Relaxed structures from a DFT study of Sn on Ge's site at the coherent twin boundary on (111) in Ge (Fd-3m)

They can include metastable forms, forms that only their symmetry keeps from distorting, and reference structures, such as a clean host or a free molecule. Many lattices were held, and may come from another functional. Learned potentials proposed many of the starting structures, and made any amorphous part.

A periodic cell with the fault and a point defect at one site (239 Ge and 1 Sn atoms), relaxed in r2SCAN:
240
Lattice="12.0491 -6.9566 0 0 13.9131 0 0 0 32.8123" pbc="T T T"
Ge 10.026 -3.47 2.422
Ge 4.018 -0.001 2.447
Ge 8.032 0.002 2.444
Ge 12.047 -0.002 2.444
Ge 2.008 3.48 2.448
Ge 6.039 3.487 2.423
Ge 10.043 3.478 2.444
Ge 4.018 6.955 2.444
Ge 8.033 6.959 2.444
Ge 12.047 6.956 2.448
Ge 2.008 10.418 2.423
Ge 6.022 10.434 2.444
Ge 12.029 -4.625 3.237
Ge 4.038 2.331 3.237
Ge 2.009 12.73 3.237
Ge 8.031 -4.635 3.262
Ge 6.027 -1.16 3.264
Ge 10.038 -1.158 3.262
Ge 8.036 2.321 3.262
Ge 2.009 5.799 3.264
Ge 6.028 5.799 3.262
Ge 10.04 5.797 3.264
Ge 0.001 9.273 3.262
Ge 4.016 9.272 3.262
Ge 11.941 -4.577 5.679
Ge 6.019 -1.157 5.721
Ge 10.022 -1.144 5.72
Ge 8.054 2.326 5.72
Ge 12.043 2.295 5.719
Ge 4.122 2.38 5.679
Ge 2.007 5.792 5.721
Ge 6.041 5.813 5.72
Ge 10.044 5.799 5.721
Ge 4.02 9.252 5.72
Ge 8.009 9.282 5.719
Ge 2.007 12.63 5.679
Ge 8.027 -2.316 6.543
Ge 12.026 -2.291 6.542
Ge 6.06 1.166 6.542
Ge 10.041 1.159 6.546
Ge 8.038 4.641 6.544
Ge 12.036 4.603 6.543
Ge 4.039 4.666 6.542
Ge 2.008 8.11 6.544
Ge 6.024 8.116 6.546
Ge 10.004 8.122 6.542
Ge 4.029 11.561 6.542
Sn 2.007 1.159 6.551
Ge 10.04 -5.795 9.025
Ge 8.032 -2.319 9.023
Ge 12.047 -2.32 9.025
Ge 6.024 1.162 9.025
Ge 10.04 1.16 9.026
Ge 4.018 4.637 9.025
Ge 8.033 4.638 9.023
Ge 2.008 8.116 9.023
Ge 6.024 8.116 9.026
Ge 0.001 11.593 9.025
Ge 4.014 11.593 9.025
Ge 2.007 1.16 9.161
Ge 8.031 -4.637 9.849
Ge 6.023 -1.159 9.845
Ge 10.039 -1.16 9.849
Ge 8.032 2.319 9.849
Ge 2.007 5.796 9.845
Ge 6.024 5.796 9.849
Ge 10.04 5.797 9.845
Ge -0.001 9.274 9.849
Ge 4.014 9.274 9.849
Ge 12.031 -4.629 9.882
Ge 4.031 2.328 9.881
Ge 2.007 12.734 9.881
Ge 8.032 -4.636 12.306
Ge 12.035 -4.63 12.329
Ge 6.024 -1.159 12.302
Ge 10.039 -1.159 12.306
Ge 4.03 2.327 12.329
Ge 8.034 2.321 12.306
Ge 2.008 5.796 12.302
Ge 6.027 5.798 12.306
Ge 10.042 5.798 12.302
Ge 0.001 9.274 12.306
Ge 4.016 9.274 12.306
Ge 2.008 12.738 12.329
Ge 6.022 -3.478 13.122
Ge 10.03 -3.473 13.139
Ge 4.017 -0.001 13.126
Ge 8.031 0.001 13.122
Ge 2.007 3.479 13.127
Ge 6.034 3.484 13.139
Ge 10.042 3.479 13.122
Ge -0.001 6.955 13.122
Ge 4.016 6.955 13.122
Ge 8.033 6.958 13.122
Ge 12.047 6.956 13.127
Ge 2.008 10.423 13.139
Ge 6.024 -3.478 15.581
Ge 10.036 -3.475 15.592
Ge -0.001 -0.001 15.584
Ge 4.018 -0.001 15.584
Ge 8.032 0.001 15.581
Ge 2.008 3.48 15.584
Ge 6.03 3.482 15.592
Ge 10.042 3.479 15.581
Ge 0 6.955 15.581
Ge 4.017 6.955 15.581
Ge 8.034 6.957 15.581
Ge 2.008 10.428 15.592
Ge 10.04 -5.797 16.402
Ge 8.028 -2.317 16.405
Ge 12.048 -2.319 16.402
Ge 2.008 1.159 16.399
Ge 6.025 1.159 16.402
Ge 10.041 1.159 16.398
Ge 4.017 4.638 16.402
Ge 8.037 4.64 16.405
Ge 2.008 8.11 16.405
Ge 6.024 8.116 16.398
Ge 0 11.593 16.402
Ge 4.016 11.593 16.402
Ge 10.041 -5.797 18.859
Ge 4.017 -2.319 18.859
Ge 8.031 -2.318 18.861
Ge 2.009 1.159 18.857
Ge 6.026 1.159 18.859
Ge 10.042 1.159 18.856
Ge 0 4.638 18.859
Ge 4.017 4.638 18.859
Ge 8.036 4.639 18.861
Ge 2.009 8.113 18.861
Ge 6.025 8.116 18.856
Ge 0 11.594 18.859
Ge 8.032 -4.638 19.675
Ge 2.008 -1.16 19.674
Ge 6.023 -1.159 19.678
Ge 10.04 -1.16 19.675
Ge 0 2.319 19.674
Ge 4.016 2.318 19.674
Ge 8.033 2.319 19.675
Ge 2.008 5.795 19.678
Ge 6.025 5.797 19.675
Ge 10.042 5.797 19.678
Ge 0 9.274 19.675
Ge 4.016 9.274 19.675
Ge 8.034 -4.637 22.129
Ge 2.01 -1.159 22.129
Ge 6.025 -1.159 22.131
Ge 10.042 -1.159 22.129
Ge 0.002 2.319 22.128
Ge 4.018 2.319 22.129
Ge 8.035 2.319 22.129
Ge 2.01 5.797 22.132
Ge 6.026 5.798 22.129
Ge 10.043 5.798 22.131
Ge 0.002 9.276 22.129
Ge 4.018 9.275 22.129
Ge 0.002 0 22.95
Ge 6.025 3.478 22.95
Ge 6.025 -3.479 22.95
Ge 10.042 -3.478 22.95
Ge 4.016 0 22.95
Ge 8.034 0 22.951
Ge 2.009 3.477 22.95
Ge 10.042 3.478 22.95
Ge 0 6.956 22.95
Ge 4.017 6.956 22.951
Ge 8.033 6.957 22.951
Ge 2.009 10.435 22.95
Ge 6.025 -3.479 25.428
Ge 10.042 -3.479 25.428
Ge 0.002 0 25.427
Ge 4.016 0.001 25.427
Ge 8.034 0 25.428
Ge 2.009 3.477 25.427
Ge 6.025 3.478 25.428
Ge 10.042 3.478 25.428
Ge 0.001 6.956 25.427
Ge 4.018 6.957 25.428
Ge 8.034 6.957 25.428
Ge 2.009 10.435 25.428
Ge 8.035 -4.637 26.249
Ge 2.01 -1.159 26.25
Ge 6.025 -1.158 26.246
Ge 10.043 -1.159 26.249
Ge 0.002 2.319 26.249
Ge 4.018 2.319 26.25
Ge 8.035 2.319 26.249
Ge 2.01 5.796 26.246
Ge 6.026 5.798 26.249
Ge 10.044 5.798 26.246
Ge 0.002 9.276 26.249
Ge 4.018 9.276 26.249
Ge 8.033 -4.638 28.704
Ge 2.009 -1.159 28.705
Ge 6.023 -1.158 28.7
Ge 10.041 -1.16 28.704
Ge 0.001 2.318 28.704
Ge 4.017 2.318 28.705
Ge 8.033 2.319 28.704
Ge 2.009 5.794 28.7
Ge 6.025 5.797 28.704
Ge 10.044 5.798 28.7
Ge 0.001 9.275 28.704
Ge 4.017 9.275 28.704
Ge 10.042 -5.797 29.52
Ge 4.018 -2.318 29.52
Ge 8.03 -2.317 29.516
Ge 2.009 1.16 29.523
Ge 6.025 1.159 29.52
Ge 10.042 1.16 29.522
Ge 0.002 4.638 29.52
Ge 4.017 4.638 29.52
Ge 8.038 4.64 29.516
Ge 2.009 8.112 29.516
Ge 6.026 8.116 29.522
Ge 0.001 11.595 29.52
Ge 10.041 -5.797 31.978
Ge 4.016 -2.319 31.978
Ge 8.026 -2.315 31.971
Ge 2.008 1.159 31.982
Ge 6.024 1.16 31.978
Ge 10.041 1.159 31.98
Ge 0 4.637 31.978
Ge 4.017 4.637 31.978
Ge 8.04 4.642 31.971
Ge 2.008 8.108 31.971
Ge 6.025 8.116 31.98
Ge 0.001 11.594 31.978
Ge 6.024 -3.478 32.797
Ge 10.033 -3.473 32.783
Ge 0.001 0 32.8
Ge 4.018 0 32.8
Ge 8.032 0.001 32.797
Ge 2.009 3.479 32.8
Ge 6.034 3.484 32.783
Ge 10.044 3.479 32.797
Ge 0 6.955 32.797
Ge 4.018 6.955 32.797
Ge 8.035 6.958 32.797
Ge 2.009 10.425 32.783

A periodic cell with the fault and a point defect at one site (239 Ge and 1 Sn atoms), relaxed in r2SCAN:
240
Lattice="12.0491 -6.9566 0 0 13.9131 0 0 0 32.8123" pbc="T T T"
Ge 6.024 -3.476 2.445
Ge 10.042 -3.479 2.445
Ge 4.017 -0.02 2.414
Ge 8.036 -0.002 2.446
Ge 1.991 3.489 2.414
Ge 6.042 3.488 2.414
Ge 10.039 3.478 2.445
Ge 0.001 6.956 2.445
Ge 4.017 6.961 2.446
Ge 8.032 6.956 2.445
Ge 12.046 6.955 2.446
Ge 2.008 10.437 2.445
Ge 4.017 2.319 3.131
Ge 8.034 -4.637 3.262
Ge 2.007 -1.157 3.265
Ge 6.028 -1.157 3.265
Ge 10.045 -1.161 3.267
Ge 0.001 2.317 3.266
Ge 8.034 2.317 3.265
Ge 2.012 5.799 3.265
Ge 6.023 5.799 3.265
Ge 10.039 5.796 3.268
Ge 0.001 9.276 3.262
Ge 4.017 9.28 3.267
Ge 8.032 -4.638 5.718
Ge 12.013 -4.642 5.725
Ge 6.045 -1.188 5.725
Ge 10.045 -1.162 5.725
Sn 4.016 2.319 5.722
Ge 8.068 2.315 5.725
Ge 1.993 5.829 5.725
Ge 6.038 5.83 5.725
Ge 10.035 5.794 5.725
Ge 0 9.275 5.718
Ge 4.016 9.281 5.725
Ge 1.986 12.725 5.725
Ge 4.016 -2.314 6.55
Ge 8.049 -2.335 6.546
Ge 10.064 1.155 6.546
Ge 0.004 4.635 6.55
Ge 8.029 4.636 6.55
Ge 12.033 4.621 6.546
Ge 2.002 8.139 6.546
Ge 6.032 8.139 6.546
Ge 10.018 8.111 6.546
Ge 1.9 1.098 6.591
Ge 6.133 1.097 6.59
Ge 4.017 4.763 6.59
Ge 4.017 -2.316 9.03
Ge 8.036 -2.322 9.026
Ge 10.045 1.159 9.026
Ge 0.002 4.637 9.03
Ge 8.031 4.637 9.03
Ge 12.046 4.635 9.026
Ge 2.007 8.12 9.026
Ge 6.026 8.12 9.026
Ge 10.037 8.115 9.026
Ge 1.988 1.148 9.054
Ge 6.045 1.148 9.054
Ge 4.017 4.662 9.054
Ge 10.041 -1.16 9.85
Ge 4.016 2.319 9.83
Ge 10.039 5.796 9.849
Ge 4.015 9.276 9.85
Ge 8.032 -4.638 9.853
Ge 12.038 -4.636 9.863
Ge 6.027 -1.17 9.863
Ge 8.042 2.321 9.862
Ge 2 5.805 9.863
Ge 6.031 5.805 9.862
Ge -0.001 9.275 9.853
Ge 2.004 12.743 9.862
Ge 8.033 -4.638 12.308
Ge 12.044 -4.635 12.314
Ge 6.026 -1.165 12.315
Ge 10.041 -1.159 12.306
Ge 4.017 2.319 12.291
Ge 8.039 2.321 12.314
Ge 2.004 5.801 12.315
Ge 6.03 5.801 12.314
Ge 10.042 5.798 12.306
Ge 0 9.276 12.308
Ge 4.017 9.275 12.306
Ge 2.008 12.748 12.314
Ge 10.037 -3.476 13.129
Ge -0.001 0 13.125
Ge 4.016 0.001 13.12
Ge 8.033 0 13.125
Ge 12.045 0.002 13.129
Ge 2.009 3.477 13.12
Ge 6.023 3.477 13.12
Ge 10.044 3.481 13.129
Ge 4.016 6.957 13.125
Ge 8.036 6.958 13.129
Ge 2.008 10.43 13.129
Ge 6.024 10.43 13.129
Ge 10.039 -3.477 15.585
Ge 0 0 15.582
Ge 4.017 0.001 15.579
Ge 8.033 0 15.583
Ge 12.047 0.001 15.585
Ge 2.009 3.478 15.579
Ge 6.024 3.478 15.579
Ge 10.043 3.48 15.585
Ge 4.016 6.957 15.583
Ge 8.035 6.958 15.585
Ge 2.008 10.433 15.585
Ge 6.025 10.433 15.585
Ge 10.041 -5.797 16.402
Ge 4.016 -2.318 16.398
Ge 8.031 -2.319 16.402
Ge 2.008 1.159 16.398
Ge 6.024 1.159 16.398
Ge 10.039 1.16 16.402
Ge 0 4.637 16.398
Ge 4.016 4.637 16.398
Ge 8.031 4.637 16.398
Ge 2.007 8.114 16.402
Ge 6.024 8.114 16.402
Ge 0.001 11.595 16.402
Ge 10.042 -5.797 18.859
Ge 4.016 -2.318 18.856
Ge 8.032 -2.318 18.859
Ge 2.008 1.16 18.856
Ge 6.024 1.16 18.856
Ge 10.04 1.16 18.859
Ge 0.001 4.637 18.856
Ge 4.016 4.637 18.856
Ge 8.032 4.637 18.856
Ge 2.008 8.115 18.859
Ge 6.025 8.115 18.859
Ge 0.001 11.595 18.859
Ge 8.032 -4.638 19.674
Ge 2.008 -1.159 19.674
Ge 6.023 -1.159 19.674
Ge 10.041 -1.16 19.674
Ge 0 2.319 19.674
Ge 4.016 2.318 19.673
Ge 8.031 2.319 19.674
Ge 2.008 5.796 19.674
Ge 6.024 5.796 19.674
Ge 10.04 5.796 19.674
Ge -0.001 9.275 19.674
Ge 4.016 9.276 19.673
Ge 8.034 -4.637 22.128
Ge 2.01 -1.159 22.128
Ge 6.025 -1.159 22.128
Ge 10.042 -1.159 22.128
Ge 0.001 2.32 22.128
Ge 4.017 2.319 22.128
Ge 8.033 2.32 22.128
Ge 2.009 5.797 22.128
Ge 6.026 5.797 22.128
Ge 10.042 5.797 22.128
Ge 0.001 9.276 22.128
Ge 4.017 9.276 22.128
Ge 6.025 -3.478 22.949
Ge 10.041 -3.478 22.949
Ge 0.001 0 22.947
Ge 8.032 0 22.947
Ge 6.024 3.478 22.95
Ge 10.041 3.478 22.949
Ge 0 6.957 22.949
Ge 4.017 6.956 22.947
Ge 8.033 6.957 22.949
Ge 2.008 10.435 22.949
Ge 4.016 0 22.95
Ge 2.009 3.478 22.95
Ge 6.025 -3.478 25.426
Ge 10.041 -3.478 25.427
Ge 0.002 0.001 25.424
Ge 4.017 0 25.428
Ge 8.032 0.001 25.424
Ge 2.009 3.478 25.428
Ge 6.025 3.478 25.427
Ge 10.042 3.479 25.427
Ge 0 6.957 25.426
Ge 4.017 6.955 25.424
Ge 8.033 6.957 25.427
Ge 2.009 10.435 25.427
Ge 8.034 -4.637 26.249
Ge 2.009 -1.159 26.247
Ge 6.026 -1.159 26.247
Ge 10.04 -1.157 26.245
Ge 0.001 2.319 26.247
Ge 4.018 2.32 26.25
Ge 8.034 2.319 26.247
Ge 2.009 5.798 26.247
Ge 6.026 5.798 26.247
Ge 10.045 5.799 26.245
Ge 0.001 9.276 26.249
Ge 4.018 9.273 26.245
Ge 8.033 -4.638 28.704
Ge 2.008 -1.16 28.702
Ge 6.025 -1.16 28.702
Ge 10.036 -1.157 28.698
Ge -0.001 2.319 28.702
Ge 4.016 2.319 28.705
Ge 8.033 2.319 28.702
Ge 2.007 5.798 28.702
Ge 6.025 5.798 28.702
Ge 10.045 5.8 28.698
Ge 0 9.275 28.704
Ge 4.016 9.27 28.698
Ge 10.042 -5.796 29.521
Ge 8.033 -2.318 29.521
Ge 12.044 -2.315 29.51
Ge 2.008 1.159 29.519
Ge 6.026 1.159 29.52
Ge 10.041 1.16 29.521
Ge 4.017 4.64 29.52
Ge 8.039 4.641 29.51
Ge 2.009 8.116 29.521
Ge 6.026 8.116 29.521
Ge 0.001 11.595 29.521
Ge 4.017 11.588 29.51
Ge 10.041 -5.796 31.98
Ge 8.032 -2.319 31.98
Ge 12.039 -2.313 31.964
Ge 2.007 1.159 31.977
Ge 6.026 1.159 31.977
Ge 10.041 1.161 31.98
Ge 4.016 4.639 31.977
Ge 8.043 4.644 31.964
Ge 2.007 8.115 31.98
Ge 6.025 8.115 31.98
Ge 0.001 11.594 31.98
Ge 4.016 11.583 31.964
Ge 6.024 -3.479 32.798
Ge 10.041 -3.476 32.798
Ge 0 0 32.799
Ge 4.017 -0.015 32.776
Ge 8.034 0 32.799
Ge 1.995 3.487 32.776
Ge 6.039 3.487 32.776
Ge 10.042 3.48 32.797
Ge 0 6.957 32.798
Ge 4.017 6.958 32.799
Ge 8.035 6.957 32.797
Ge 2.01 10.435 32.798

A periodic cell with the fault and a point defect at one site (239 Ge and 1 Sn atoms), relaxed in r2SCAN:
240
Lattice="12.0491 -6.9566 0 0 13.9131 0 0 0 32.8123" pbc="T T T"
Ge 10.019 -3.472 2.445
Ge 4.015 -0.124 2.402
Ge 0.002 0.002 2.444
Ge 8.028 0.002 2.444
Ge 12.032 0.015 2.445
Ge 1.9 3.54 2.402
Ge 6.13 3.54 2.402
Ge 10.061 3.484 2.445
Ge 4.015 6.953 2.444
Ge 8.048 6.971 2.445
Ge 2.002 10.413 2.445
Ge 6.028 10.413 2.445
Ge 8.032 -4.638 3.266
Ge 12.014 -4.633 3.265
Ge 6.037 -1.192 3.265
Ge 10.035 -1.157 3.267
Sn 4.015 2.319 3.265
Ge 8.067 2.323 3.265
Ge 1.986 5.825 3.265
Ge 6.045 5.825 3.265
Ge 10.046 5.8 3.267
Ge 0 9.276 3.266
Ge 4.016 9.27 3.267
Ge 1.994 12.722 3.266
Ge 8.031 -4.638 5.723
Ge 2.009 -1.16 5.725
Ge 6.019 -1.16 5.725
Ge 10.036 -1.159 5.724
Ge 0 2.322 5.725
Ge 8.03 2.322 5.725
Ge 12.047 2.318 5.723
Ge 2.004 5.794 5.725
Ge 6.025 5.794 5.725
Ge 10.042 5.798 5.725
Ge 4.014 9.272 5.724
Ge 4.015 2.319 5.853
Ge 10.041 -5.795 6.547
Ge 8.029 -2.319 6.547
Ge 10.039 1.161 6.547
Ge 2.007 8.114 6.547
Ge 6.025 8.114 6.547
Ge 0.002 11.594 6.547
Ge 4.015 11.591 6.55
Ge 12.045 -2.317 6.55
Ge 1.992 1.151 6.581
Ge 6.039 1.151 6.58
Ge 8.035 4.639 6.55
Ge 4.016 4.656 6.581
Ge 10.039 -5.797 9.027
Ge 4.015 -2.317 9.03
Ge 8.032 -2.319 9.027
Ge 10.041 1.159 9.027
Ge 0 4.637 9.03
Ge 8.031 4.638 9.03
Ge 12.048 4.637 9.027
Ge 2.007 8.117 9.027
Ge 6.024 8.117 9.027
Ge 1.995 1.152 9.052
Ge 6.036 1.153 9.051
Ge 4.016 4.653 9.051
Ge 10.039 -1.16 9.849
Ge 4.015 2.319 9.847
Ge 12.047 2.318 9.848
Ge 10.039 5.797 9.849
Ge 4.014 9.276 9.849
Ge 8.031 9.275 9.848
Ge 12.04 -4.636 9.861
Ge 6.025 -1.166 9.86
Ge 8.038 2.321 9.86
Ge 2.001 5.802 9.861
Ge 6.028 5.802 9.86
Ge 2.005 12.746 9.861
Ge 8.033 -4.637 12.305
Ge 12.046 -4.635 12.313
Ge 6.025 -1.163 12.312
Ge 10.04 -1.159 12.305
Ge 4.016 2.319 12.303
Ge 8.036 2.321 12.313
Ge 2.005 5.799 12.313
Ge 6.028 5.799 12.313
Ge 10.042 5.798 12.305
Ge 0 9.276 12.305
Ge 4.016 9.275 12.305
Ge 2.009 12.75 12.313
Ge 10.037 -3.477 13.126
Ge -0.001 0 13.124
Ge 4.016 0 13.124
Ge 8.032 0 13.124
Ge 12.045 0.002 13.126
Ge 2.008 3.478 13.124
Ge 6.024 3.478 13.124
Ge 10.043 3.48 13.126
Ge 4.016 6.957 13.125
Ge 8.035 6.958 13.126
Ge 2.007 10.431 13.126
Ge 6.024 10.431 13.125
Ge 6.025 -3.48 15.582
Ge 10.04 -3.477 15.583
Ge 0 0 15.582
Ge 4.017 0.001 15.582
Ge 8.033 0 15.582
Ge 2.009 3.478 15.582
Ge 6.025 3.478 15.581
Ge 10.043 3.479 15.582
Ge -0.001 6.958 15.582
Ge 4.017 6.957 15.582
Ge 8.035 6.958 15.582
Ge 2.008 10.433 15.583
Ge 10.041 -5.797 16.4
Ge 4.016 -2.32 16.397
Ge 8.031 -2.319 16.4
Ge 2.008 1.159 16.399
Ge 6.024 1.159 16.399
Ge 10.04 1.16 16.4
Ge -0.001 4.638 16.397
Ge 4.016 4.638 16.399
Ge 8.033 4.638 16.397
Ge 2.007 8.115 16.4
Ge 6.025 8.115 16.4
Ge 0.001 11.594 16.4
Ge 10.042 -5.797 18.857
Ge 4.017 -2.319 18.854
Ge 8.033 -2.318 18.857
Ge 2.009 1.16 18.857
Ge 6.025 1.16 18.856
Ge 10.041 1.16 18.857
Ge 0.001 4.638 18.855
Ge 4.017 4.638 18.856
Ge 8.034 4.638 18.855
Ge 2.009 8.115 18.857
Ge 6.026 8.116 18.857
Ge 0.001 11.595 18.857
Ge 8.033 -4.638 19.672
Ge 2.009 -1.16 19.672
Ge 6.024 -1.16 19.672
Ge 10.041 -1.16 19.672
Ge 0 2.319 19.672
Ge 4.016 2.319 19.673
Ge 8.033 2.319 19.672
Ge 2.008 5.796 19.672
Ge 6.025 5.796 19.672
Ge 10.041 5.797 19.672
Ge 0 9.275 19.672
Ge 4.016 9.275 19.672
Ge 8.035 -4.637 22.126
Ge 2.011 -1.159 22.127
Ge 6.026 -1.158 22.126
Ge 10.044 -1.159 22.127
Ge 0.003 2.32 22.127
Ge 4.019 2.319 22.127
Ge 8.034 2.32 22.126
Ge 2.01 5.796 22.126
Ge 6.027 5.797 22.126
Ge 10.043 5.797 22.127
Ge 0.002 9.276 22.126
Ge 4.018 9.276 22.126
Ge 6.026 -3.478 22.947
Ge 10.042 -3.479 22.947
Ge 0.002 0 22.944
Ge 4.018 0 22.949
Ge 8.033 0 22.944
Ge 2.01 3.478 22.949
Ge 6.026 3.478 22.948
Ge 10.042 3.478 22.948
Ge 0.002 6.957 22.947
Ge 4.018 6.956 22.944
Ge 8.034 6.957 22.948
Ge 2.009 10.435 22.947
Ge 6.026 -3.478 25.425
Ge 10.043 -3.478 25.425
Ge 0.003 0.001 25.421
Ge 4.018 0 25.427
Ge 8.033 0.001 25.42
Ge 2.01 3.478 25.427
Ge 6.026 3.478 25.426
Ge 10.042 3.478 25.425
Ge 0.002 6.957 25.425
Ge 4.018 6.955 25.42
Ge 8.034 6.957 25.425
Ge 2.01 10.435 25.425
Ge 8.035 -4.637 26.246
Ge 2.01 -1.158 26.246
Ge 6.028 -1.158 26.246
Ge 10.04 -1.157 26.24
Ge 0.003 2.319 26.246
Ge 4.019 2.319 26.249
Ge 8.035 2.319 26.246
Ge 2.012 5.798 26.246
Ge 6.026 5.798 26.246
Ge 10.047 5.799 26.241
Ge 0.003 9.276 26.246
Ge 4.019 9.272 26.24
Ge 8.034 -4.638 28.702
Ge 2.009 -1.16 28.701
Ge 6.025 -1.16 28.7
Ge 10.035 -1.156 28.693
Ge 0.001 2.319 28.701
Ge 4.017 2.319 28.705
Ge 8.033 2.319 28.701
Ge 2.009 5.797 28.701
Ge 6.026 5.797 28.701
Ge 10.049 5.801 28.693
Ge 0 9.275 28.702
Ge 4.017 9.267 28.692
Ge 10.043 -5.796 29.519
Ge 8.033 -2.319 29.518
Ge 12.041 -2.313 29.503
Ge 2.01 1.16 29.522
Ge 6.026 1.159 29.522
Ge 10.041 1.161 29.518
Ge 4.018 4.638 29.522
Ge 8.044 4.643 29.503
Ge 2.009 8.115 29.519
Ge 6.027 8.115 29.518
Ge 0.003 11.594 29.519
Ge 4.018 11.583 29.503
Ge 10.041 -5.796 31.978
Ge 8.031 -2.32 31.977
Ge 12.035 -2.311 31.955
Ge 2.006 1.158 31.981
Ge 6.026 1.158 31.982
Ge 10.04 1.161 31.977
Ge 4.016 4.64 31.982
Ge 8.046 4.645 31.954
Ge 2.006 8.114 31.977
Ge 6.026 8.114 31.977
Ge 0.001 11.593 31.978
Ge 4.016 11.578 31.954
Ge 10.039 -3.476 32.796
Ge 4.016 -0.025 32.77
Ge 8.035 -0.001 32.798
Ge 12.047 0.001 32.796
Ge 1.987 3.491 32.771
Ge 6.047 3.491 32.771
Ge 10.043 3.48 32.796
Ge 4.017 6.959 32.798
Ge 8.036 6.957 32.796
Ge 2.009 10.432 32.796
Ge 6.025 10.432 32.796
Ge -0.001 13.912 32.798
